Relaxed structures from a DFT study of a Si vacancy near the interface of pseudomorphic Si0.5Ge0.5 on Si(001)

They can include metastable forms and reference structures, such as a clean host or a free molecule. Learned potentials proposed many of the starting structures, and made any amorphous part.

A periodic cell (Ge60Si179, charge -3, net moment 1 μB), relaxed in r2SCAN:
239
Lattice="12.174 0 0 0 12.174 0 0 0 33.1968" pbc="T T T"
Ge 7.919 0.601 0.693
Si 11.599 1.826 0.676
Si 3.052 3.027 0.735
Si 6.682 4.27 0.673
Ge 10.353 5.478 0.668
Ge 1.84 6.675 0.721
Si 5.474 7.969 0.691
Ge 9.125 9.168 0.703
Ge 0.635 10.315 0.702
Si 4.275 11.577 0.73
Ge 0.024 0.024 2.117
Si 3.65 1.209 2.12
Ge 7.247 2.453 2.114
Ge 10.995 3.631 2.106
Si 2.411 4.817 2.12
Ge 6.073 6.109 2.06
Ge 9.783 7.32 2.137
Si 1.226 8.5 2.134
Si 4.892 9.764 2.103
Si 8.479 10.963 2.132
Si 1.858 0.616 3.526
Si 5.439 1.793 3.527
Ge 9.121 3.045 3.53
Si 0.621 4.259 3.531
Ge 4.224 5.477 3.511
Ge 7.893 6.733 3.538
Si 11.631 7.882 3.529
Ge 3.052 9.152 3.521
Si 6.678 10.366 3.52
Ge 10.315 11.559 3.516
Si 0.01 6.064 4.9
Si 3.634 7.305 4.916
Si 7.271 8.565 4.91
Ge 10.979 9.701 4.92
Si 2.452 11.003 4.92
Si 6.065 12.171 4.914
Ge 9.709 1.21 5.002
Ge 1.206 2.424 4.957
Ge 4.846 3.616 4.958
Ge 8.482 4.872 4.978
Si 7.833 0.615 6.343
Ge 1.827 6.659 6.33
Ge 5.456 7.907 6.309
Ge 9.104 9.091 6.34
Si 4.249 11.597 6.296
Si 11.556 1.811 6.394
Si 3.016 3.052 6.382
Si 6.669 4.219 6.37
Ge 10.378 5.478 6.364
Ge 0.629 10.416 6.354
Si 7.238 2.41 7.735
Si 10.965 3.621 7.744
Ge 4.824 9.777 7.727
Ge 8.525 10.987 7.745
Si 12.153 0.031 7.809
Ge 3.628 1.211 7.768
Si 2.435 4.843 7.768
Ge 6.058 6.048 7.771
Si 9.694 7.277 7.777
Ge 1.178 8.517 7.761
Ge 9.101 3.012 9.099
Si 7.896 6.688 9.145
Si 1.785 0.617 9.191
Si 5.457 1.861 9.167
Ge 0.597 4.231 9.182
Si 4.219 5.437 9.169
Ge 11.497 7.896 9.206
Ge 3.003 9.153 9.211
Ge 6.674 10.368 9.176
Si 10.351 11.539 9.173
Ge 8.479 4.862 10.543
Ge 6.071 0.059 10.604
Ge 9.702 1.178 10.578
Si 1.223 2.409 10.608
Si 4.802 3.634 10.561
Si 12.164 6.064 10.59
Ge 3.629 7.253 10.602
Ge 7.285 8.491 10.588
Si 10.878 9.737 10.589
Si 2.356 10.997 10.576
Si 7.9 0.615 12.038
Ge 11.556 1.804 12.014
Si 3.017 3.042 11.986
Ge 6.634 4.208 11.986
Ge 10.327 5.475 11.986
Si 1.782 6.628 11.982
Si 5.461 7.876 11.988
Si 9.091 9.155 12.003
Ge 0.531 10.368 11.987
Ge 4.175 11.602 11.984
Si 3.61 1.257 13.394
Si 7.288 2.409 13.419
Si 2.389 4.843 13.385
Ge 6.024 6.071 13.434
Ge 9.63 7.3 13.43
Ge 1.176 8.467 13.362
Ge 4.853 9.716 13.358
Si 8.529 10.97 13.379
Ge 10.89 3.639 13.469
Si 12.084 12.157 13.451
Ge 1.776 0.618 14.775
Ge 5.442 1.823 14.827
Si 0.589 4.266 14.785
Si 4.176 5.445 14.802
Ge 11.502 7.927 14.832
Ge 3.024 9.069 14.807
Ge 6.706 10.368 14.778
Si 10.265 11.585 14.843
Si 9.028 3.042 14.861
Si 7.848 6.59 14.878
Ge 1.147 2.463 16.229
Si 4.824 3.69 16.205
Ge 12.121 6.041 16.233
Si 3.622 7.243 16.209
Ge 7.287 8.483 16.201
Si 10.912 9.78 16.204
Ge 2.414 10.944 16.214
Si 6.077 12.15 16.223
Ge 9.55 1.214 16.318
Si 8.364 4.765 16.316
Si 11.474 1.827 17.613
Si 3.041 3.031 17.569
Si 10.244 5.402 17.598
Si 1.812 6.677 17.596
Si 5.431 7.898 17.576
Si 9.137 9.123 17.579
Si 0.558 10.357 17.578
Si 4.261 11.588 17.568
Si 7.657 0.678 17.81
Si 6.548 4.064 17.769
Si 0.061 0.037 18.938
Si 3.952 1.324 18.909
Si 2.406 4.842 18.944
Si 6.047 6.067 18.905
Si 9.723 7.281 18.924
Si 1.21 8.529 18.922
Si 4.887 9.757 18.916
Si 8.524 10.955 18.91
Si 10.761 3.583 19.003
Si 6.372 2.112 19.62
Si 1.998 0.678 20.204
Si 8.822 2.932 20.304
Si 0.53 4.229 20.266
Si 4.254 5.473 20.303
Si 7.892 6.667 20.277
Si 11.563 7.901 20.277
Si 3.056 9.155 20.266
Si 6.731 10.346 20.295
Si 10.372 11.594 20.273
Si 6.229 0.194 21.404
Si 5.089 3.571 21.416
Si 9.769 1.243 21.647
Si 1.291 2.441 21.602
Si 8.543 4.85 21.642
Si 0.018 6.081 21.633
Si 3.666 7.324 21.624
Si 7.325 8.508 21.631
Si 10.983 9.755 21.618
Si 2.5 11.016 21.597
Si 3.205 3.052 22.847
Si 4.399 11.669 22.845
Si 7.948 0.593 22.973
Si 11.631 1.831 22.964
Si 6.703 4.289 22.978
Si 10.37 5.483 22.986
Si 1.855 6.703 22.98
Si 5.5 7.925 22.988
Si 9.159 9.134 22.984
Si 0.661 10.376 22.956
Si 0.04 0.009 24.335
Si 3.715 1.243 24.275
Si 7.34 2.444 24.314
Si 11.004 3.653 24.331
Si 2.52 4.847 24.273
Si 9.773 7.312 24.346
Si 1.252 8.544 24.326
Si 4.923 9.814 24.268
Si 8.552 10.96 24.348
Si 6.111 6.1 24.352
Si 1.887 0.628 25.66
Si 5.516 1.839 25.679
Si 9.166 3.045 25.685
Si 0.678 4.266 25.659
Si 4.288 5.487 25.696
Si 7.943 6.706 25.705
Si 11.603 7.932 25.698
Si 3.098 9.174 25.652
Si 6.723 10.355 25.695
Si 10.384 11.571 25.698
Si 6.113 0.012 27.05
Si 1.262 2.444 27.037
Si 0.049 6.09 27.037
Si 3.68 7.332 27.03
Si 2.474 10.978 27.037
Si 9.77 1.224 27.058
Si 4.902 3.656 27.053
Si 8.556 4.869 27.055
Si 7.327 8.53 27.063
Si 10.988 9.751 27.067
Si 7.936 0.615 28.417
Si 11.606 1.837 28.407
Si 3.076 3.053 28.417
Si 6.726 4.261 28.42
Si 10.388 5.483 28.406
Si 1.86 6.721 28.409
Si 5.498 7.913 28.414
Si 9.153 9.143 28.425
Si 0.649 10.368 28.41
Si 4.289 11.576 28.415
Si 0.037 0.015 29.78
Si 3.672 1.224 29.783
Si 7.321 2.432 29.79
Si 10.988 3.657 29.778
Si 2.465 4.887 29.774
Si 6.101 6.085 29.781
Si 9.757 7.304 29.776
Si 1.242 8.542 29.779
Si 4.888 9.74 29.772
Si 8.539 10.968 29.789
Si 9.154 3.044 31.142
Si 0.642 4.266 31.141
Si 7.921 6.7 31.143
Si 11.581 7.927 31.131
Si 3.069 9.139 31.149
Si 6.702 10.354 31.143
Si 10.377 11.582 31.136
Si 1.856 0.614 31.162
Si 5.486 1.832 31.157
Si 4.279 5.484 31.161
Si 9.781 1.226 32.511
Si 1.249 2.443 32.525
Si 4.857 3.648 32.533
Si 8.498 4.857 32.496
Si 0.018 6.097 32.478
Si 3.681 7.32 32.518
Si 7.291 8.524 32.505
Si 10.968 9.751 32.488
Si 2.484 10.962 32.524
Si 6.067 12.166 32.511

A periodic cell (Ge60Si179, charge -3, net moment 1 μB), relaxed in r2SCAN:
239
Lattice="12.174 0 0 0 12.174 0 0 0 33.1968" pbc="T T T"
Ge 7.907 0.601 0.697
Si 11.587 1.825 0.679
Si 3.042 3.03 0.735
Si 6.67 4.273 0.675
Ge 10.341 5.478 0.671
Ge 1.829 6.677 0.721
Si 5.461 7.973 0.693
Ge 9.113 9.169 0.705
Ge 0.625 10.318 0.705
Si 4.265 11.58 0.731
Ge 0.024 0.026 2.12
Si 3.65 1.212 2.121
Ge 7.247 2.456 2.117
Ge 10.992 3.631 2.108
Si 2.41 4.819 2.121
Ge 6.071 6.114 2.06
Ge 9.783 7.322 2.138
Si 1.225 8.502 2.134
Si 4.892 9.768 2.106
Si 8.48 10.965 2.136
Si 1.864 0.61 3.527
Si 5.445 1.786 3.529
Ge 9.126 3.036 3.535
Si 0.624 4.252 3.532
Ge 4.229 5.472 3.511
Ge 7.898 6.725 3.538
Si 11.636 7.876 3.53
Ge 3.057 9.146 3.521
Si 6.686 10.358 3.522
Ge 10.321 11.551 3.521
Si 0.023 6.057 4.901
Si 3.649 7.3 4.915
Si 7.291 8.556 4.912
Ge 10.996 9.693 4.924
Si 2.469 10.998 4.921
Si 6.083 12.163 4.915
Ge 9.724 1.202 5.008
Ge 1.22 2.418 4.96
Ge 4.862 3.611 4.956
Ge 8.496 4.866 4.979
Ge 1.847 6.645 6.327
Ge 5.479 7.889 6.306
Ge 9.129 9.072 6.347
Si 4.274 11.58 6.296
Si 7.853 0.596 6.35
Si 11.576 1.797 6.399
Si 3.038 3.041 6.38
Si 6.688 4.203 6.371
Ge 10.396 5.463 6.366
Ge 0.652 10.403 6.355
Si 7.267 2.395 7.737
Si 10.991 3.609 7.748
Ge 4.862 9.758 7.725
Si 0.007 0.015 7.813
Ge 3.663 1.198 7.76
Si 2.466 4.833 7.766
Ge 6.087 6.035 7.771
Si 9.73 7.258 7.787
Ge 1.213 8.504 7.76
Ge 8.554 10.965 7.753
Ge 9.133 2.99 9.104
Si 7.928 6.665 9.147
Si 1.829 0.597 9.178
Si 5.491 1.839 9.168
Ge 0.633 4.22 9.178
Si 4.253 5.416 9.172
Ge 11.546 7.873 9.214
Ge 3.05 9.118 9.205
Ge 6.709 10.336 9.187
Si 10.386 11.509 9.179
Ge 8.52 4.843 10.547
Si 2.413 10.969 10.55
Ge 6.114 0.036 10.603
Ge 9.741 1.151 10.579
Si 1.275 2.395 10.587
Si 4.848 3.616 10.561
Si 0.062 6.049 10.606
Ge 3.679 7.226 10.618
Ge 7.319 8.455 10.605
Si 10.917 9.705 10.601
Si 7.939 0.588 12.043
Ge 11.617 1.78 11.985
Si 3.06 3.022 11.978
Ge 6.678 4.184 11.993
Ge 10.382 5.471 11.968
Si 1.862 6.585 12.026
Si 5.508 7.823 12.023
Si 9.126 9.111 12.019
Ge 0.605 10.328 11.957
Ge 4.219 11.566 11.974
Si 3.654 1.23 13.363
Si 7.343 2.389 13.423
Ge 10.97 3.633 13.415
Si 2.509 4.797 13.445
Ge 1.236 8.449 13.369
Ge 4.897 9.685 13.36
Si 8.559 10.932 13.381
Si 12.168 12.122 13.397
Ge 6.08 6.016 13.492
Ge 9.662 7.252 13.457
Ge 1.832 0.595 14.755
Ge 5.464 1.801 14.8
Si 9.125 3.066 14.803
Si 0.649 4.256 14.765
Ge 11.547 7.924 14.82
Ge 3.09 9.021 14.829
Ge 6.741 10.313 14.801
Si 10.361 11.538 14.761
Si 4.315 5.305 14.941
Si 7.91 6.489 14.948
Ge 9.701 1.196 16.148
Ge 1.209 2.452 16.198
Ge 0.027 6.056 16.201
Si 3.709 7.179 16.229
Ge 7.326 8.417 16.222
Si 10.94 9.775 16.191
Ge 2.461 10.923 16.209
Si 6.111 12.147 16.189
Si 5.075 3.54 16.411
Si 8.427 4.639 16.405
Si 7.779 0.906 17.544
Si 3.087 3.021 17.546
Si 10.315 5.475 17.54
Si 11.52 1.86 17.565
Si 1.866 6.678 17.588
Si 5.524 7.709 17.628
Si 9.121 9.223 17.577
Si 0.577 10.362 17.566
Si 4.314 11.533 17.575
Si 6.997 3.34 18.249
Si 8.449 11.138 18.848
Si 12.147 0.034 18.909
Si 3.664 1.211 18.927
Si 10.931 3.696 18.94
Si 2.475 4.848 18.933
Si 6.195 5.782 18.94
Si 9.72 7.341 18.9
Si 1.214 8.527 18.909
Si 4.9 9.652 18.899
Si 5.556 2.055 20.048
Si 8.923 3.185 20.054
Si 6.686 10.42 20.238
Si 10.286 11.643 20.238
Si 1.81 0.633 20.256
Si 0.612 4.284 20.261
Si 4.286 5.506 20.293
Si 7.889 6.739 20.271
Si 11.548 7.939 20.26
Si 3.04 9.157 20.262
Si 6.079 0.166 21.479
Si 9.635 1.361 21.494
Si 1.201 2.461 21.622
Si 4.844 3.664 21.621
Si 8.533 4.915 21.608
Si 12.169 6.115 21.623
Si 3.643 7.337 21.623
Si 7.3 8.591 21.602
Si 10.926 9.797 21.59
Si 2.425 10.992 21.613
Si 7.885 0.675 22.915
Si 11.49 1.884 22.911
Si 4.281 11.66 22.905
Si 3.024 3.075 22.986
Si 6.686 4.305 22.955
Si 10.34 5.514 22.984
Si 1.816 6.735 22.982
Si 5.475 7.968 22.965
Si 9.12 9.177 22.973
Si 0.584 10.392 22.959
Si 12.128 0.058 24.295
Si 3.637 1.252 24.33
Si 7.29 2.478 24.318
Si 10.945 3.686 24.334
Si 2.42 4.905 24.34
Si 6.079 6.129 24.323
Si 9.732 7.347 24.334
Si 1.195 8.568 24.33
Si 4.868 9.817 24.291
Si 8.502 11.023 24.301
Si 1.795 0.648 25.67
Si 5.469 1.863 25.686
Si 9.116 3.074 25.691
Si 0.595 4.295 25.7
Si 4.254 5.517 25.689
Si 7.904 6.731 25.692
Si 11.553 7.955 25.703
Si 3.039 9.189 25.664
Si 6.687 10.395 25.675
Si 10.325 11.609 25.681
Si 3.641 7.352 27.036
Si 7.292 8.562 27.045
Si 2.413 10.998 27.039
Si 6.075 0.036 27.05
Si 9.728 1.252 27.059
Si 1.209 2.468 27.055
Si 4.863 3.686 27.053
Si 8.511 4.899 27.056
Si 12.16 6.122 27.061
Si 10.938 9.783 27.055
Si 7.9 0.634 28.42
Si 11.56 1.853 28.42
Si 3.039 3.072 28.418
Si 6.688 4.283 28.423
Si 10.337 5.503 28.424
Si 1.822 6.733 28.413
Si 5.466 7.941 28.406
Si 9.114 9.163 28.42
Si 0.599 10.383 28.413
Si 4.244 11.597 28.407
Si 0.004 0.03 29.787
Si 3.644 1.242 29.782
Si 7.292 2.453 29.791
Si 10.952 3.675 29.788
Si 2.433 4.902 29.779
Si 6.071 6.11 29.778
Si 9.72 7.329 29.783
Si 1.208 8.557 29.78
Si 4.855 9.763 29.767
Si 8.509 10.986 29.789
Si 9.126 3.053 31.149
Si 0.616 4.274 31.145
Si 7.891 6.715 31.148
Si 11.554 7.936 31.135
Si 3.042 9.152 31.147
Si 6.675 10.367 31.141
Si 10.35 11.59 31.141
Si 1.832 0.624 31.162
Si 5.462 1.844 31.158
Si 4.255 5.498 31.159
Si 6.051 0.004 32.512
Si 9.763 1.235 32.515
Si 1.232 2.452 32.527
Si 4.842 3.661 32.532
Si 8.48 4.87 32.499
Si 0.001 6.106 32.482
Si 3.663 7.333 32.517
Si 7.27 8.539 32.507
Si 10.951 9.76 32.493
Si 2.469 10.973 32.525

A periodic cell (Ge60Si179, charge -3, net moment 1 μB), relaxed in r2SCAN:
239
Lattice="12.174 0 0 0 12.174 0 0 0 33.1968" pbc="T T T"
Ge 7.909 0.596 0.695
Si 11.59 1.819 0.678
Si 3.043 3.023 0.734
Si 6.673 4.266 0.676
Ge 10.345 5.472 0.672
Ge 1.832 6.672 0.722
Si 5.465 7.966 0.694
Ge 9.118 9.163 0.706
Ge 0.628 10.312 0.704
Si 4.267 11.573 0.73
Ge 0.024 0.023 2.12
Si 3.65 1.209 2.12
Ge 7.247 2.453 2.116
Ge 10.995 3.628 2.108
Si 2.411 4.816 2.12
Ge 6.072 6.109 2.061
Ge 9.784 7.318 2.139
Si 1.226 8.499 2.134
Si 4.891 9.764 2.104
Si 8.48 10.962 2.134
Si 1.861 0.619 3.527
Si 5.441 1.794 3.527
Ge 9.123 3.045 3.532
Si 0.623 4.261 3.532
Ge 4.225 5.478 3.511
Ge 7.896 6.732 3.538
Si 11.634 7.883 3.53
Ge 3.054 9.153 3.521
Si 6.68 10.366 3.519
Ge 10.317 11.559 3.518
Si 6.077 0.001 4.912
Si 0.02 6.067 4.901
Si 3.643 7.309 4.915
Si 7.282 8.567 4.908
Ge 10.99 9.704 4.921
Si 2.463 11.008 4.919
Ge 9.721 1.214 5.004
Ge 1.219 2.431 4.958
Ge 4.858 3.621 4.957
Ge 8.493 4.876 4.979
Si 7.845 0.62 6.343
Ge 1.839 6.666 6.33
Ge 5.47 7.91 6.305
Ge 9.115 9.096 6.338
Si 4.263 11.603 6.293
Si 11.57 1.82 6.393
Si 3.032 3.062 6.384
Si 6.681 4.224 6.37
Ge 10.39 5.483 6.366
Ge 0.642 10.423 6.352
Si 7.259 2.418 7.734
Si 10.986 3.63 7.746
Ge 4.85 9.784 7.719
Ge 8.545 10.994 7.742
Si 0.003 0.042 7.806
Ge 3.652 1.221 7.764
Si 2.459 4.857 7.77
Ge 6.078 6.057 7.771
Si 9.711 7.285 7.775
Ge 1.198 8.528 7.761
Ge 9.123 3.022 9.1
Si 7.915 6.699 9.146
Si 1.814 0.627 9.185
Si 5.481 1.871 9.166
Ge 0.623 4.244 9.182
Si 4.243 5.454 9.176
Ge 11.515 7.911 9.201
Ge 3.034 9.159 9.202
Ge 6.697 10.376 9.173
Si 10.375 11.553 9.165
Ge 8.506 4.875 10.543
Ge 6.106 0.071 10.6
Ge 9.731 1.188 10.576
Si 1.26 2.421 10.602
Si 4.833 3.647 10.559
Si 0.022 6.084 10.583
Ge 3.666 7.277 10.613
Ge 7.31 8.504 10.59
Si 10.904 9.758 10.583
Si 2.402 11.006 10.562
Si 7.93 0.629 12.04
Ge 11.593 1.817 12.001
Si 3.054 3.052 11.986
Ge 6.662 4.224 11.988
Ge 10.361 5.497 11.974
Si 1.813 6.646 11.98
Si 5.496 7.904 12.011
Si 9.114 9.184 11.997
Ge 0.58 10.374 11.958
Ge 4.215 11.613 11.981
Si 3.668 1.268 13.391
Si 7.327 2.428 13.419
Ge 10.929 3.658 13.447
Si 2.426 4.859 13.376
Ge 6.055 6.085 13.443
Ge 9.665 7.331 13.407
Ge 1.214 8.491 13.358
Ge 4.911 9.759 13.391
Si 8.554 10.99 13.392
Si 12.15 12.16 13.415
Ge 1.831 0.625 14.754
Ge 5.49 1.844 14.841
Si 9.081 3.063 14.84
Si 0.627 4.278 14.768
Si 4.205 5.449 14.81
Ge 11.535 7.946 14.819
Ge 3.064 9.09 14.807
Si 10.345 11.58 14.793
Si 7.894 6.624 14.858
Ge 6.745 10.449 14.855
Ge 9.67 1.209 16.234
Ge 1.216 2.473 16.196
Si 4.893 3.709 16.224
Ge 12.155 6.058 16.21
Si 3.65 7.255 16.202
Ge 7.313 8.502 16.205
Si 10.942 9.791 16.198
Ge 2.465 10.969 16.216
Si 6.19 0.102 16.341
Si 8.411 4.8 16.28
Si 11.553 1.835 17.566
Si 3.077 3.062 17.558
Si 10.289 5.418 17.571
Si 1.835 6.691 17.581
Si 5.452 7.893 17.577
Si 9.153 9.15 17.585
Si 0.591 10.363 17.57
Si 4.314 11.61 17.587
Si 6.654 4.057 17.742
Si 7.905 0.863 17.85
Si 0 0.014 18.925
Si 3.711 1.265 18.939
Si 2.436 4.863 18.932
Si 6.079 6.041 18.881
Si 9.736 7.285 18.907
Si 1.212 8.527 18.916
Si 4.879 9.75 18.914
Si 8.521 11.002 18.898
Si 10.885 3.605 18.953
Si 5.668 1.966 20.064
Si 8.931 2.853 20.056
Si 1.852 0.626 20.255
Si 0.583 4.242 20.255
Si 4.268 5.483 20.28
Si 7.899 6.659 20.253
Si 11.564 7.89 20.269
Si 3.046 9.144 20.267
Si 6.716 10.357 20.268
Si 10.349 11.554 20.282
Si 6.107 0.096 21.521
Si 8.511 4.744 21.507
Si 9.733 1.24 21.586
Si 1.219 2.433 21.624
Si 4.895 3.619 21.575
Si 12.168 6.062 21.625
Si 3.647 7.309 21.623
Si 7.309 8.505 21.609
Si 10.966 9.725 21.623
Si 2.447 10.974 21.621
Si 7.918 0.605 22.948
Si 6.704 4.25 22.944
Si 10.305 5.431 22.924
Si 4.306 11.599 22.93
Si 11.558 1.815 22.966
Si 3.064 3.044 22.955
Si 1.822 6.689 22.981
Si 5.484 7.912 22.977
Si 9.132 9.116 22.977
Si 0.619 10.346 22.979
Si 0.001 -0.001 24.336
Si 3.662 1.219 24.321
Si 7.309 2.428 24.317
Si 10.954 3.644 24.323
Si 2.444 4.859 24.33
Si 6.097 6.072 24.321
Si 9.737 7.269 24.312
Si 1.22 8.518 24.34
Si 4.88 9.759 24.311
Si 8.519 10.955 24.323
Si 1.836 0.607 25.687
Si 5.487 1.824 25.687
Si 9.131 3.034 25.69
Si 0.608 4.26 25.686
Si 4.271 5.471 25.69
Si 7.916 6.685 25.692
Si 11.559 7.9 25.687
Si 3.057 9.136 25.683
Si 6.7 10.344 25.691
Si 10.345 11.56 25.692
Si 1.222 2.435 27.05
Si 3.659 7.302 27.046
Si 9.741 1.212 27.059
Si 4.877 3.645 27.056
Si 8.525 4.858 27.058
Si 0.003 6.083 27.058
Si 7.307 8.514 27.053
Si 10.953 9.731 27.053
Si 2.441 10.956 27.051
Si 6.089 12.171 27.053
Si 7.912 0.604 28.421
Si 11.572 1.823 28.417
Si 3.048 3.044 28.418
Si 6.7 4.251 28.425
Si 10.35 5.472 28.422
Si 1.833 6.699 28.416
Si 5.48 7.903 28.415
Si 9.128 9.127 28.422
Si 0.613 10.348 28.41
Si 4.264 11.562 28.418
Si 0.013 -0.001 29.782
Si 3.652 1.215 29.783
Si 7.302 2.424 29.793
Si 10.963 3.646 29.787
Si 2.443 4.873 29.783
Si 6.083 6.077 29.785
Si 9.733 7.298 29.785
Si 1.222 8.528 29.78
Si 4.872 9.73 29.774
Si 8.521 10.956 29.788
Si 9.134 3.034 31.149
Si 0.622 4.253 31.147
Si 11.564 7.917 31.136
Si 3.051 9.132 31.148
Si 6.687 10.346 31.145
Si 10.358 11.571 31.139
Si 1.838 0.604 31.16
Si 5.467 1.825 31.158
Si 4.262 5.477 31.163
Si 7.902 6.694 31.151
Si 9.769 1.218 32.514
Si 1.237 2.433 32.526
Si 4.847 3.644 32.535
Si 8.487 4.852 32.501
Si 0.007 6.089 32.482
Si 3.669 7.316 32.519
Si 7.279 8.521 32.51
Si 10.958 9.744 32.492
Si 2.474 10.957 32.523
Si 6.057 12.162 32.511
